Relaxed structures: Mo(110) on Ti2N(101) (anti-rutile structure)

The metal film is strained to fit the substrate, and the learned potential PET-MAD placed it. DFT then relaxed the substrate's upper half and the film's two nearest planes, with the rest of the film rigid.

The substrate's slab alone (24 N and 48 Ti atoms), relaxed in r2SCAN+rVV10:
72
Lattice="0 4.9249 0 -17.3292 0 0 0 0 28.7591" pbc="T T F"
Ti -15.796 3.407 5.503
Ti -10.02 3.407 5.503
Ti -4.244 3.407 5.503
Ti -12.914 3.975 5.5
Ti -7.138 3.975 5.5
Ti -1.361 3.975 5.5
N -14.656 0.057 5.941
N -8.88 0.057 5.941
N -3.103 0.057 5.941
N -11.767 2.407 5.941
N -5.99 2.407 5.941
N -0.214 2.407 5.941
Ti -16.399 0.906 6.745
Ti -10.623 0.906 6.745
Ti -4.846 0.906 6.745
Ti -13.51 1.556 6.743
Ti -7.734 1.556 6.743
Ti -1.957 1.556 6.743
Ti -11.686 3.438 7.863
Ti -5.91 3.438 7.863
Ti -0.134 3.438 7.863
Ti -14.575 3.948 7.863
Ti -8.798 3.948 7.863
Ti -3.022 3.948 7.863
N -16.274 0.007 8.602
N -10.498 0.007 8.602
N -4.722 0.007 8.602
N -13.387 2.455 8.602
N -7.61 2.455 8.602
N -1.834 2.455 8.602
Ti -12.151 1.001 9.362
Ti -6.374 1.001 9.362
Ti -0.598 1.001 9.362
Ti -15.039 1.462 9.362
Ti -9.263 1.462 9.362
Ti -3.486 1.462 9.362
Ti -13.305 3.443 10.426
Ti -7.529 3.443 10.426
Ti -1.752 3.443 10.426
Ti -16.194 3.942 10.426
Ti -10.417 3.942 10.426
Ti -4.641 3.942 10.426
N -14.975 2.467 11.173
N -9.198 2.467 11.173
N -3.422 2.467 11.173
N -12.087 4.918 11.172
N -6.311 4.918 11.172
N -0.534 4.918 11.172
Ti -13.802 0.957 11.902
Ti -8.026 0.957 11.902
Ti -2.249 0.957 11.902
Ti -16.691 1.504 11.902
Ti -10.914 1.504 11.902
Ti -5.138 1.504 11.902
Ti -14.84 3.352 13.039
Ti -9.064 3.352 13.039
Ti -3.287 3.352 13.039
Ti -11.952 4.034 13.037
Ti -6.175 4.034 13.037
Ti -0.399 4.034 13.037
N -16.598 2.521 13.835
N -10.822 2.521 13.835
N -5.045 2.521 13.835
N -13.71 4.864 13.835
N -7.933 4.864 13.835
N -2.157 4.864 13.835
Ti -15.473 0.929 14.258
Ti -9.696 0.929 14.258
Ti -3.92 0.929 14.258
Ti -12.587 1.533 14.256
Ti -6.811 1.533 14.256
Ti -1.034 1.533 14.256

The strained film alone (52 Mo atoms), relaxed in r2SCAN+rVV10:
52
Lattice="0 4.9249 0 -17.3292 0 0 0 0 28.7591" pbc="T T F"
Mo -6.64 0.152 16.502
Mo -3.974 0.531 16.502
Mo -1.308 0.91 16.502
Mo -15.971 1.289 16.502
Mo -13.305 1.668 16.502
Mo -10.639 2.046 16.502
Mo -7.973 2.425 16.502
Mo -5.307 2.804 16.502
Mo -2.641 3.183 16.502
Mo -17.304 3.562 16.502
Mo -14.638 3.941 16.502
Mo -11.972 4.319 16.502
Mo -9.306 4.698 16.502
Mo -13.976 0.334 18.706
Mo -11.31 0.713 18.706
Mo -8.644 1.092 18.706
Mo -5.978 1.471 18.706
Mo -3.312 1.85 18.706
Mo -0.646 2.228 18.706
Mo -15.309 2.607 18.706
Mo -12.643 2.986 18.706
Mo -9.977 3.365 18.706
Mo -7.311 3.744 18.706
Mo -4.645 4.123 18.706
Mo -1.979 4.502 18.706
Mo -16.642 4.88 18.706
Mo -6.643 0.146 20.973
Mo -3.977 0.525 20.973
Mo -1.311 0.904 20.973
Mo -15.974 1.283 20.973
Mo -13.308 1.662 20.973
Mo -10.642 2.041 20.973
Mo -7.976 2.419 20.973
Mo -5.31 2.798 20.973
Mo -2.644 3.177 20.973
Mo -17.307 3.556 20.973
Mo -14.641 3.935 20.973
Mo -11.975 4.314 20.973
Mo -9.309 4.692 20.973
Mo -13.975 0.336 23.196
Mo -11.309 0.715 23.196
Mo -8.643 1.093 23.196
Mo -5.977 1.472 23.196
Mo -3.31 1.851 23.196
Mo -0.644 2.23 23.196
Mo -15.308 2.609 23.196
Mo -12.642 2.988 23.196
Mo -9.976 3.366 23.196
Mo -7.31 3.745 23.196
Mo -4.644 4.124 23.196
Mo -1.977 4.503 23.196
Mo -16.641 4.882 23.196
